Relaxed structures: R-3m KLaS2(10-14) on P63/mmc MoTe2(0001)

3 cells of KLaS2(10-14) on 10 of MoTe2(0001), with [3-2-1-1] along [5-4-10]; the film is strained by +0.7% and −3.9% in the plane and +1.0% along its normal. The learned potential PET-MAD placed the film on the substrate, for up to three pairs of terminations. DFT then relaxed up to 6 Å on each side of the interface, with the rest of the substrate held and the rest of the film rigid, and the same atoms of each slab alone.

The interface (18 K, 18 La, 40 Mo, 36 S and 80 Te atoms), relaxed in r2SCAN+rVV10:
192
Lattice="-1.7729 9.2123 0 -10.6375 -6.1415 0 0 0 57.6" pbc="T T F"
Te -8.87 -5.118 6.925
Te -10.642 -2.047 6.925
Te -7.097 -2.047 6.925
Te -3.551 -2.047 6.925
Te -8.87 1.024 6.925
Te -5.324 1.024 6.925
Te -1.778 1.024 6.925
Te -7.097 4.094 6.925
Te -3.551 4.094 6.925
Te -1.778 7.165 6.925
Mo -10.644 -4.094 8.714
Mo -7.099 -4.094 8.714
Mo -8.871 -1.023 8.714
Mo -5.326 -1.023 8.714
Mo -1.78 -1.023 8.714
Mo -10.644 2.048 8.714
Mo -7.099 2.048 8.714
Mo -3.553 2.048 8.714
Mo -5.326 5.119 8.714
Mo -1.78 5.119 8.714
Te -8.87 -5.118 10.508
Te -10.643 -2.047 10.508
Te -7.098 -2.047 10.508
Te -3.552 -2.047 10.508
Te -8.87 1.024 10.508
Te -5.325 1.024 10.508
Te -1.779 1.024 10.508
Te -7.098 4.094 10.508
Te -3.552 4.094 10.508
Te -1.779 7.165 10.508
Te -10.637 -4.094 13.986
Te -7.092 -4.094 13.986
Te -8.865 -1.024 13.986
Te -5.319 -1.024 13.986
Te -1.773 -1.024 13.986
Te -10.637 2.047 13.986
Te -7.092 2.047 13.986
Te -3.546 2.047 13.986
Te -5.319 5.118 13.986
Te -1.773 5.118 13.986
Mo -8.865 -5.118 15.781
Mo -10.637 -2.047 15.781
Mo -7.092 -2.047 15.781
Mo -3.546 -2.047 15.781
Mo -8.865 1.024 15.781
Mo -5.319 1.024 15.781
Mo -1.773 1.024 15.781
Mo -7.092 4.094 15.781
Mo -3.546 4.094 15.781
Mo -1.773 7.165 15.781
Te -10.637 -4.094 17.576
Te -7.092 -4.094 17.576
Te -8.865 -1.024 17.576
Te -5.319 -1.024 17.576
Te -1.773 -1.024 17.576
Te -10.637 2.047 17.576
Te -7.092 2.047 17.576
Te -3.546 2.047 17.576
Te -5.319 5.118 17.576
Te -1.773 5.118 17.576
Te -8.865 -5.118 21.105
Te -10.637 -2.047 21.105
Te -7.092 -2.047 21.105
Te -3.546 -2.047 21.105
Te -8.865 1.024 21.105
Te -5.319 1.024 21.105
Te -1.773 1.024 21.105
Te -7.092 4.094 21.105
Te -3.546 4.094 21.105
Te -1.773 7.165 21.105
Mo -10.637 -4.094 22.901
Mo -7.092 -4.094 22.901
Mo -8.865 -1.024 22.901
Mo -5.319 -1.024 22.901
Mo -1.773 -1.024 22.901
Mo -10.637 2.047 22.901
Mo -7.092 2.047 22.901
Mo -3.546 2.047 22.901
Mo -5.319 5.118 22.901
Mo -1.773 5.118 22.901
Te -8.865 -5.118 24.696
Te -10.637 -2.047 24.696
Te -7.092 -2.047 24.696
Te -3.546 -2.047 24.696
Te -8.865 1.024 24.696
Te -5.319 1.024 24.696
Te -1.773 1.024 24.696
Te -7.092 4.094 24.696
Te -3.546 4.094 24.696
Te -1.773 7.165 24.696
Te -10.62 -4.085 28.192
Te -7.082 -4.085 28.199
Te -8.845 -1.026 28.199
Te -5.302 -1.024 28.202
Te -10.628 2.049 28.19
Te -7.088 2.044 28.197
Te -3.54 2.042 28.182
Te -5.316 5.115 28.188
Te -1.761 5.11 28.184
Te -3.535 8.191 28.181
Mo -10.624 -2.039 29.991
Mo -7.071 -2.042 30.003
Mo -8.865 1.017 29.987
Mo -5.306 1.028 29.988
Mo -1.761 1.029 29.976
Mo -10.627 4.098 29.988
Mo -7.092 4.094 29.986
Mo -3.543 4.086 29.971
Mo -5.292 7.161 29.985
Mo -1.771 7.16 29.971
Te -10.63 -4.091 31.775
Te -7.085 -4.091 31.791
Te -8.845 -1.024 31.79
Te -5.276 -1.017 31.779
Te -1.751 -1.01 31.77
Te -10.649 2.044 31.769
Te -7.094 2.042 31.777
Te -3.529 2.043 31.777
Te -5.306 5.109 31.773
Te -1.776 5.114 31.767
S -6.638 -1.604 35.122
S -10.751 -0.555 35.07
K -2.883 3.83 35.12
K -7.017 4.851 35.128
S -4.251 6.586 35.083
K -9.371 -3.317 35.155
La -8.211 0.702 35.231
La -1.716 7.873 35.224
La -4.09 -0.344 35.259
S -1.515 1.059 35.35
S -5.621 2.079 35.355
S -9.764 3.126 35.357
S -4.026 -0.187 38.087
S -8.162 0.843 38.066
S -1.66 8.007 38.06
La -1.452 1.19 38.225
La -5.588 2.215 38.228
La -9.724 3.24 38.226
K -6.781 -1.897 38.275
K -10.914 -0.872 38.251
K -4.408 6.288 38.26
S -9.528 -3.602 38.425
S -3.022 3.561 38.422
S -7.158 4.586 38.424
S -1.427 1.248 41.152
S -5.564 2.271 41.152
S -9.701 3.295 41.152
La -9.49 -3.538 41.328
K -4.17 -0.467 41.328
K -8.307 0.557 41.328
La -2.99 3.627 41.328
La -7.126 4.651 41.328
K -1.806 7.722 41.328
S -6.914 -2.183 41.504
S -11.051 -1.159 41.504
S -4.55 6.006 41.504
S -9.437 -3.467 44.244
S -2.936 3.699 44.244
S -7.073 4.722 44.244
La -6.862 -2.111 44.419
La -10.999 -1.087 44.419
K -1.542 0.96 44.419
K -5.679 1.984 44.419
K -9.815 3.008 44.419
La -4.498 6.078 44.419
S -4.286 -0.755 44.595
S -8.423 0.268 44.595
S -1.922 7.433 44.595
S -6.819 -2.05 47.328
S -10.956 -1.026 47.328
S -4.456 6.139 47.328
K -9.563 -3.738 47.498
La -4.256 -0.704 47.509
La -8.393 0.32 47.509
K -3.062 3.427 47.498
K -7.199 4.45 47.498
La -1.892 7.485 47.509
S -1.675 0.692 47.63
S -5.811 1.715 47.63
S -9.948 2.739 47.63
S -4.206 -0.572 50.377
S -8.343 0.451 50.377
La -1.624 0.838 50.436
La -5.761 1.861 50.436
La -9.898 2.885 50.436
S -1.842 7.617 50.377
K -6.97 -2.333 50.627
K -11.107 -1.31 50.627
K -4.607 5.855 50.627
S -9.737 -4.075 50.693
S -3.236 3.09 50.693
S -7.373 4.114 50.693

The strained slab of R-3m KLaS2(10-14) alone (18 K, 18 La and 36 S atoms), relaxed in r2SCAN+rVV10:
72
Lattice="-1.7729 9.2123 0 -10.6375 -6.1415 0 0 0 28.8" pbc="T T F"
K -9.374 -3.347 6.604
S -6.611 -1.604 6.566
S -10.748 -0.581 6.567
K -2.875 3.818 6.607
K -7.009 4.842 6.601
S -4.248 6.585 6.565
La -4.086 -0.365 6.831
La -8.223 0.659 6.831
La -1.722 7.824 6.831
S -1.506 1.032 6.867
S -5.643 2.056 6.866
S -9.78 3.079 6.867
S -4.024 -0.197 9.632
S -8.16 0.826 9.632
S -1.66 7.991 9.632
K -6.779 -1.918 9.778
K -10.913 -0.893 9.781
La -1.445 1.192 9.753
La -5.581 2.216 9.753
La -9.718 3.239 9.753
K -4.411 6.274 9.78
S -9.52 -3.613 9.935
S -3.019 3.553 9.935
S -7.156 4.577 9.935
S -1.419 1.241 12.676
S -5.556 2.265 12.676
S -9.692 3.288 12.676
La -9.482 -3.545 12.851
K -4.162 -0.474 12.851
K -8.298 0.55 12.851
La -2.981 3.62 12.851
La -7.118 4.644 12.851
K -1.798 7.715 12.851
S -6.906 -2.189 13.027
S -11.043 -1.166 13.027
S -4.542 5.999 13.027
S -9.428 -3.473 15.767
S -2.927 3.692 15.767
S -7.064 4.716 15.767
La -6.854 -2.117 15.942
La -10.99 -1.094 15.942
K -1.533 0.954 15.942
K -5.67 1.977 15.942
K -9.807 3.001 15.942
La -4.49 6.071 15.942
S -4.277 -0.762 16.119
S -8.414 0.262 16.119
S -1.914 7.427 16.119
S -6.811 -2.056 18.851
S -10.948 -1.033 18.851
S -4.447 6.132 18.851
K -9.554 -3.745 19.021
La -4.248 -0.71 19.032
La -8.385 0.314 19.032
K -3.054 3.42 19.021
K -7.19 4.444 19.021
La -1.884 7.479 19.032
S -1.666 0.685 19.153
S -5.803 1.708 19.153
S -9.94 2.732 19.153
S -4.198 -0.579 21.9
S -8.335 0.445 21.9
S -1.834 7.61 21.9
La -1.616 0.831 21.959
La -5.753 1.855 21.959
La -9.89 2.878 21.959
S -9.729 -4.082 22.216
K -6.962 -2.34 22.15
K -11.099 -1.316 22.15
S -3.228 3.083 22.216
S -7.365 4.107 22.216
K -4.598 5.849 22.15
